Relaxed point defects in GaCdPS (Pca21)

Each is one defect in a periodic cell, named by the atoms that it adds and removes. Nearby atoms may have rearranged, and its site needn't be the most stable one. Unless it was free, the lattice is the bulk crystal's, which may come from another functional.

Ga in place of one S atom (Cd12Ga13P12S11, charge -2, atomic moments summing to 0.5 μB), relaxed in r2SCAN:
48
Lattice="-6.8874 0 6.4959 0 -8.072 6.4959 6.8874 8.072 6.4959" pbc="T T T"
P 0.653 0.79 2.289
Ga -0.595 -0.901 3.272
P -0.638 -0.925 5.615
P -4.099 0.908 5.568
P 2.749 0.864 5.571
S -0.439 -5.237 5.774
S -0.493 2.821 5.795
S 3.206 5.12 6.099
Ga -2.832 -0.861 6.45
Ga 0.578 0.894 6.48
Cd 4.067 2.765 6.557
Cd 0.481 -2.973 6.739
P -2.798 -0.807 8.802
P 0.669 1.014 8.819
P 4.083 -0.932 8.861
S 0.392 5.234 8.883
P 4.128 7.22 8.864
S -3.075 -5.154 9.031
S -6.458 -2.921 9.12
S -2.995 2.912 9.128
S 3.871 2.887 9.128
Ga 0.416 -2.879 9.291
Cd -0.506 -5.224 9.62
Ga -4.04 -7.16 9.714
Ga -0.587 -0.779 9.66
Ga 2.825 0.843 9.71
Ga -4.07 0.905 9.697
Cd 6.352 2.847 9.734
Cd -0.495 3.017 9.741
Cd 2.806 5.202 9.658
Cd -3.925 -2.841 9.763
Cd 2.882 -2.922 9.986
Cd 0.631 -2.911 12.142
P -0.744 -0.774 12.063
P 2.783 0.829 12.071
S -3.894 -2.9 12.319
S -0.354 2.918 12.337
S 3.024 5.183 12.28
Ga -6.28 -7.212 12.933
Ga -2.875 -0.902 12.997
Ga 4.107 -0.87 13.007
Ga 0.608 0.862 12.979
Cd 3.971 2.877 12.963
Cd -2.918 -5.149 13.061
Cd 0.563 5.211 13.06
P 0.674 0.858 15.322
Ga -0.596 -0.926 16.171
P -0.64 -0.897 18.545

Ga in place of one Cd atom (Cd11Ga13P12S12, charge +1), relaxed in r2SCAN:
48
Lattice="-6.8874 0 6.4959 0 -8.072 6.4959 6.8874 8.072 6.4959" pbc="T T T"
P 0.673 0.851 2.345
Ga -0.588 -0.942 3.214
P -0.592 -1.003 5.624
P -4.062 0.855 5.553
P 2.791 0.901 5.559
S -0.424 2.878 5.797
S 3.024 5.176 5.825
S -0.316 -4.997 5.878
Ga 0.548 -2.89 6.516
Ga -2.833 -0.932 6.479
Ga 0.629 0.875 6.467
Cd 4.01 2.897 6.524
P -2.788 -0.893 8.833
P 4.107 -0.874 8.808
P 0.675 0.881 8.815
P 4.119 7.181 8.825
S 0.418 -2.899 8.864
S -3.024 -5.149 9.096
S -6.474 -2.918 9.054
S -3.032 2.919 9.066
S 3.872 2.919 9.096
S 0.405 5.17 9.106
Ga -4.036 -7.198 9.688
Cd -0.544 -5.21 9.72
Ga -0.603 -0.88 9.671
Ga -4.032 0.893 9.703
Ga 2.857 0.892 9.707
Cd -4.023 -2.885 9.77
Cd 2.905 -2.877 9.754
Cd -0.556 2.865 9.762
Cd 6.351 2.87 9.752
Cd 2.888 5.191 9.771
P -0.672 -0.922 12.038
P 2.791 0.89 12.064
S -0.405 2.911 12.324
S 3.021 5.156 12.344
S -4.07 -2.895 12.394
Ga 0.599 0.881 12.939
Ga -6.223 -7.16 12.985
Cd -2.908 -5.193 13.003
Cd 0.552 -2.896 13.043
Ga -2.86 -0.864 12.95
Ga 4.049 -0.874 12.955
Cd 4.004 2.892 13.02
Cd 0.527 5.239 12.972
P 0.67 0.873 15.303
Ga -0.601 -0.88 16.193
P -0.662 -0.793 18.553

Ga in place of one Cd atom (Cd11Ga13P12S12, charge -1), relaxed in r2SCAN:
48
Lattice="-6.8874 0 6.4959 0 -8.072 6.4959 6.8874 8.072 6.4959" pbc="T T T"
P 0.661 0.873 2.288
Ga -0.612 -0.841 3.241
P 2.783 0.896 5.544
P -0.66 -0.81 5.559
P -4.125 0.881 5.562
S -0.482 -5.35 5.757
S -0.415 2.935 5.851
S 3.017 5.17 5.856
Ga -2.809 -0.844 6.436
Ga 0.604 0.91 6.439
Ga 0.553 -2.998 6.508
Cd 4.016 2.885 6.476
P -2.777 -0.865 8.801
P 4.112 -0.866 8.815
P 0.672 0.875 8.803
P 4.111 7.206 8.812
S 3.847 2.931 9.046
S -3.035 -5.143 9.075
S -6.481 -2.903 9.133
S -3.033 2.933 9.08
S 0.423 5.161 9.068
S 0.393 -2.874 9.223
Ga -4.032 -7.177 9.706
Ga -0.608 -0.869 9.726
Ga -4.05 0.887 9.678
Ga 2.848 0.897 9.692
Cd 6.325 2.828 9.729
Cd -0.545 2.865 9.738
Cd -0.545 -5.205 9.77
Cd -3.987 -2.852 9.794
Cd 2.87 -2.852 9.774
Cd 2.898 5.211 9.775
P 2.799 0.877 12.046
P -0.662 -0.809 12.075
P -0.662 7.084 12.059
S -3.748 -2.865 12.324
S -0.378 2.908 12.317
S 3.055 5.177 12.345
Ga -6.317 -7.271 12.915
Ga -2.823 -0.851 12.947
Ga 4.055 -0.887 12.947
Ga 0.635 0.897 12.949
Cd -2.91 -5.177 12.993
Cd 0.513 -2.837 12.975
Cd 3.998 2.868 13.004
Cd 0.583 5.16 13.075
P 0.682 0.848 15.3
Ga -0.596 -0.911 16.199

S in place of one P atom (Cd24Ga24P23S25, charge +1), relaxed in r2SCAN:
96
Lattice="-6.8874 -8.072 -6.4959 -6.8874 8.072 -6.4959 13.7748 0 -6.4959" pbc="T T T"
S 0.68 0.851 -17.162
Ga -4.055 0.893 -16.27
Cd 2.907 -2.886 -16.2
Ga -0.652 -0.962 -16.236
Ga 2.927 0.89 -16.239
P -7.553 -0.877 -13.913
P -0.667 -0.871 -13.9
P -4.117 0.886 -13.919
P 2.765 0.879 -13.906
S -0.401 2.906 -13.665
S -3.85 -2.901 -13.647
S 3.032 -2.91 -13.642
S 3.034 5.166 -13.642
Cd 3.97 -5.207 -12.981
Cd -6.33 -2.869 -12.959
Cd 0.556 -2.876 -12.955
Ga -9.727 -0.902 -13.042
Ga -2.856 -0.878 -13.023
Ga 4.048 -0.892 -13.023
Ga -6.289 0.889 -13.023
Ga 0.598 0.893 -13.013
Cd -2.895 2.875 -12.963
Cd 3.998 2.878 -12.96
Cd 0.55 5.217 -12.964
P 0.667 -7.192 -10.669
P -9.676 -0.889 -10.681
P -2.77 -0.873 -10.669
P 4.115 -0.873 -10.669
P -6.224 0.876 -10.665
P 0.673 0.882 -10.663
P 7.56 0.881 -10.672
P 4.112 7.21 -10.675
S -3.036 -5.159 -10.388
S 3.866 -5.166 -10.409
S -6.488 -2.909 -10.386
S 0.413 -2.91 -10.395
S 7.312 -2.913 -10.411
S -9.955 2.913 -10.412
S -3.027 2.916 -10.397
S 3.859 2.92 -10.399
S 0.414 5.166 -10.401
S 7.313 5.18 -10.41
Ga -7.492 -0.885 -9.776
Ga -0.6 -0.886 -9.774
Ga 6.283 -0.88 -9.777
Ga -4.044 0.893 -9.782
Ga 2.847 0.893 -9.774
Ga 9.731 0.888 -9.785
Ga -0.604 7.185 -9.777
Cd -0.557 -5.201 -9.718
Cd 6.291 -5.133 -9.698
Cd -3.997 -2.862 -9.727
Cd 2.889 -2.86 -9.716
Cd 9.783 -2.846 -9.706
Cd -7.449 2.868 -9.728
Cd -0.554 2.874 -9.712
Cd 6.331 2.866 -9.717
Cd -3.998 5.202 -9.729
Cd 2.888 5.204 -9.715
P -4.103 -7.19 -7.403
P -7.562 -0.871 -7.421
P -0.669 -0.869 -7.414
P 6.21 -0.873 -7.419
P -4.117 0.882 -7.423
P 2.773 0.887 -7.417
P 9.652 0.875 -7.429
S -3.85 -2.904 -7.157
S 3.036 -2.911 -7.153
S -7.309 2.909 -7.157
S 6.475 2.916 -7.151
S -3.85 5.154 -7.157
S -7.301 -5.161 -7.101
S -0.404 -5.157 -7.147
S -0.409 2.917 -7.144
Ga -6.292 -7.183 -6.616
Cd -2.875 -5.181 -6.494
Cd 0.556 -2.86 -6.469
Cd -6.316 -2.843 -6.484
Ga -2.843 -0.879 -6.534
Ga 4.036 -0.883 -6.531
Ga 10.918 -0.88 -6.537
Ga -6.286 0.891 -6.535
Ga 0.601 0.895 -6.527
Ga 7.482 0.89 -6.533
Cd -2.882 2.862 -6.47
Cd 3.996 2.876 -6.465
Cd -6.32 5.181 -6.492
P -2.767 -0.874 -4.173
P 4.112 -0.874 -4.172
P 0.669 0.881 -4.161
S 0.402 -2.912 -3.898
S -3.026 2.911 -3.894
Ga -0.598 -0.888 -3.283
Ga 2.841 0.89 -3.284
Cd -0.552 2.871 -3.209
P -0.677 -0.894 -0.908

P in place of one S atom (Cd24Ga24P25S23, charge -1), relaxed in r2SCAN:
96
Lattice="-6.8874 -8.072 -6.4959 -6.8874 8.072 -6.4959 13.7748 0 -6.4959" pbc="T T T"
P 0.653 0.892 -17.159
Ga -0.603 -0.871 -16.271
Ga -4.057 0.9 -16.272
Ga 2.83 0.908 -16.278
Cd 2.884 -2.861 -16.208
P -7.576 -0.868 -13.917
P -0.676 -0.87 -13.911
P -4.124 0.884 -13.911
P 2.762 0.883 -13.915
S -3.868 -2.901 -13.651
S 3.032 -2.907 -13.638
S -0.428 2.903 -13.619
S 3.045 5.168 -13.624
Cd 4.012 -5.204 -12.96
Cd -6.349 -2.857 -12.969
Cd 0.555 -2.856 -12.957
Ga -9.746 -0.872 -13.018
Ga -2.849 -0.879 -13.028
Ga 4.047 -0.873 -13.021
Ga -6.297 0.892 -13.028
Ga 0.59 0.897 -13.018
Cd -2.9 2.879 -12.967
Cd 3.99 2.874 -12.969
Cd 0.547 5.214 -13.017
P 0.659 -7.191 -10.664
P -9.673 -0.868 -10.662
P -2.777 -0.868 -10.67
P 4.113 -0.839 -10.664
P -6.217 0.881 -10.672
P 0.662 0.885 -10.66
P 7.544 0.893 -10.664
P 4.109 7.211 -10.66
S -3.034 -5.151 -10.401
S 3.835 -5.169 -10.394
S -6.486 -2.904 -10.405
S 0.417 -2.902 -10.385
P 7.29 -2.932 -10.381
S -9.911 2.923 -10.383
S -3.051 2.924 -10.391
S 3.846 2.927 -10.392
S 0.398 5.169 -10.413
S 7.289 5.17 -10.387
Ga -7.498 -0.875 -9.779
Ga -0.605 -0.882 -9.776
Ga 6.314 -0.941 -9.796
Ga -4.051 0.891 -9.773
Ga 2.833 0.899 -9.776
Ga 9.717 0.885 -9.783
Ga -0.608 7.188 -9.781
Cd -0.555 -5.194 -9.714
Cd 6.353 -5.132 -9.734
Cd -4.007 -2.856 -9.721
Cd 2.921 -2.854 -9.736
Cd 9.68 -2.847 -9.726
Cd -7.447 2.864 -9.712
Cd -0.565 2.882 -9.731
Cd 6.328 2.872 -9.715
Cd -4.013 5.216 -9.712
Cd 2.875 5.218 -9.734
P -4.124 -7.177 -7.411
P -7.562 -0.879 -7.433
P -0.682 -0.87 -7.419
P 6.199 -0.852 -7.419
P -4.121 0.876 -7.415
P 2.763 0.886 -7.415
P 9.653 0.883 -7.417
S -7.299 -5.155 -7.175
S -3.859 -2.896 -7.17
S 3.028 -2.899 -7.152
S -0.421 2.92 -7.155
S -0.421 -5.153 -7.143
S -7.299 2.916 -7.144
S 6.474 2.927 -7.141
S -3.868 5.171 -7.142
Ga -6.305 -7.169 -6.526
Cd -2.913 -5.175 -6.45
Cd 0.548 -2.858 -6.471
Ga -2.851 -0.888 -6.515
Ga 4.042 -0.874 -6.521
Ga 10.924 -0.882 -6.525
Ga -6.298 0.879 -6.522
Ga 0.592 0.892 -6.534
Ga 7.477 0.89 -6.526
Cd -2.904 2.871 -6.47
Cd 3.991 2.879 -6.477
Cd -6.354 5.212 -6.463
Cd -6.348 -2.845 -6.363
P -2.773 -0.88 -4.159
P 4.103 -0.868 -4.162
P 0.671 0.885 -4.177
S 0.402 -2.91 -3.899
S -3.042 2.921 -3.903
Ga -0.607 -0.877 -3.284
Ga 2.836 0.9 -3.275
Cd -0.563 2.869 -3.229
P -0.678 -0.868 -0.924

Ga in place of one P atom (Cd24Ga25P23S24, charge -2), relaxed in r2SCAN:
96
Lattice="-6.8874 -8.072 -6.4959 -6.8874 8.072 -6.4959 13.7748 0 -6.4959" pbc="T T T"
Ga 0.687 0.943 -17.202
Ga -0.556 -0.834 -16.301
Ga -4.037 0.873 -16.305
Ga 2.835 0.931 -16.292
Cd 2.854 -2.808 -16.244
P -7.569 -0.869 -13.926
P -0.692 -0.894 -13.914
P -4.11 0.862 -13.934
P 2.8 0.887 -13.903
S -3.857 -2.911 -13.659
S 3.03 -2.899 -13.658
S 3.034 5.155 -13.66
S -0.434 2.93 -13.553
Ga 0.6 0.879 -13.06
Cd 4.03 -5.195 -12.972
Cd -6.337 -2.86 -12.999
Cd 0.554 -2.856 -12.973
Ga -2.833 -0.889 -13.013
Ga 4.05 -0.874 -13.03
Ga -9.742 -0.85 -13.016
Ga -6.276 0.882 -13.042
Cd -2.902 2.85 -12.964
Cd 4.014 2.87 -12.965
Cd 0.565 5.203 -12.964
P 0.669 -7.211 -10.679
P -9.612 -0.855 -10.661
P -2.778 -0.876 -10.656
P 4.127 -0.883 -10.668
P -6.201 0.871 -10.682
P 0.68 0.855 -10.683
P 7.57 0.866 -10.684
P 4.104 7.167 -10.675
S -3.011 -5.157 -10.444
S 3.761 -5.139 -10.42
S -6.424 -2.925 -10.438
S 0.39 -2.915 -10.394
S 7.283 -2.894 -10.383
S -3.046 2.917 -10.387
S 3.85 2.905 -10.384
S -9.796 2.962 -10.39
S 7.272 5.084 -10.382
S 0.386 5.152 -10.386
Ga -7.459 -0.913 -9.803
Ga -0.603 -0.889 -9.787
Ga 6.309 -0.892 -9.794
Ga -4.047 0.887 -9.78
Ga 2.846 0.876 -9.793
Ga 9.737 0.895 -9.79
Cd -0.555 2.842 -9.754
Ga -0.605 7.185 -9.785
Cd 6.297 -5.256 -9.693
Cd -0.545 -5.222 -9.731
Cd -3.974 -2.886 -9.709
Cd 2.872 -2.858 -9.735
Cd 9.77 -2.892 -9.747
Cd 6.339 2.831 -9.726
Cd -7.368 2.882 -9.709
Cd -3.981 5.226 -9.703
Cd 2.873 5.207 -9.738
P -4.127 -7.192 -7.485
P -7.547 -0.885 -7.435
P -0.681 -0.879 -7.431
P 6.23 -0.879 -7.432
P -4.118 0.875 -7.428
P 2.772 0.865 -7.433
P 9.671 0.883 -7.431
S -7.327 -5.113 -7.286
S -0.416 -5.171 -7.164
S 3.033 -2.921 -7.163
S -0.417 2.907 -7.173
S -3.865 -2.922 -7.147
S -7.27 2.928 -7.143
S 6.487 2.904 -7.149
S -3.864 5.181 -7.143
Ga 4.054 -0.9 -6.558
Ga -6.313 -7.157 -6.545
Cd -6.366 -2.897 -6.451
Cd 0.549 -2.877 -6.503
Ga -2.856 -0.895 -6.542
Ga 10.943 -0.89 -6.539
Ga -6.293 0.883 -6.543
Ga 0.599 0.881 -6.546
Ga 7.5 0.882 -6.54
Cd -2.908 2.882 -6.49
Cd 4 2.867 -6.514
Cd -2.916 -5.241 -6.446
Cd -6.356 5.266 -6.43
P -2.785 -0.878 -4.195
P 4.127 -0.885 -4.207
P 0.685 0.863 -4.201
S 0.454 -2.902 -3.94
S -3.057 2.934 -3.93
Ga -0.611 -0.904 -3.32
Ga 2.875 0.885 -3.317
Cd -0.567 2.868 -3.316
P -0.682 -0.868 -0.991
